Relaxed structures from a DFT study of the aqueous cleavage of the Sn-O bond of Sn(OH)3-OIn(OH)2(H2O) (a cluster model of an oxide of In, Ga, Zn or Sn, such as IGZO or ITO) by water; 3 further explicit waters, hydrolysis

They can include metastable forms and fragments. Learned potentials proposed many of the starting structures.

The reactants' complex (15 H, 1 In, 11 O and 1 Sn atoms, singlet), relaxed in B3LYP-D4 in a continuum of water:
28
pbc="F F F"
O 0.038 -1.928 -1.608
In 1.717 -1.037 -0.762
O 3.722 -1.404 -0.886
O 1.683 0.488 -2.442
O 0.864 0.476 0.49
Sn -1.06 0.484 1.416
O -2.996 0.3 2.056
O -0.381 1.619 2.972
O -1.431 2.057 0.131
O -0.678 1.637 -2.389
O 1.537 -2.389 1.041
O -0.391 -1.251 2.3
O -1.805 -0.852 -0.222
H 0.045 -2.886 -1.456
H 4.092 -0.921 -1.641
H 0.801 0.982 -2.439
H 2.373 1.164 -2.349
H -3.11 0.806 2.875
H -0.515 2.56 2.78
H -2.358 2.335 0.201
H -0.72 2.489 -2.847
H -0.979 1.819 -1.451
H 2.327 -2.383 1.605
H -1.132 -1.832 2.533
H 0.775 -2.002 1.604
H 1.055 1.356 0.128
H -1.088 -1.318 -0.806
H -2.383 -0.37 -0.836

The products' complex (15 H, 1 In, 11 O and 1 Sn atoms, singlet), relaxed in B3LYP-D4 in a continuum of water:
28
pbc="F F F"
O 3.643 1.207 -1.601
In 1.699 0.82 -1.112
O 1.461 -1.116 -0.103
O 1.863 1.773 0.9
O -0.063 1.834 -1.475
Sn -1.564 -0.069 1.685
O -0.473 1.679 1.925
O -1.831 0.131 -0.302
O -2.92 0.7 2.965
O -0.659 -1.853 -1.658
O 1.221 -0.453 -2.974
O -2.572 -1.855 1.737
O 0.214 -0.953 2.183
H 3.851 0.792 -2.453
H 0.788 -1.648 -0.595
H 2.482 1.335 1.506
H 0.938 1.747 1.348
H -0.991 2.468 1.707
H -1.24 0.833 -0.69
H -3.643 0.068 3.104
H -1.22 -2.618 -1.852
H -1.222 -1.183 -1.172
H 0.934 0.094 -3.724
H -2.204 -2.472 1.085
H 0.444 -1.022 -2.732
H -0.066 2.666 -0.977
H 0.066 -1.875 2.449
H 1.066 -1.033 0.828
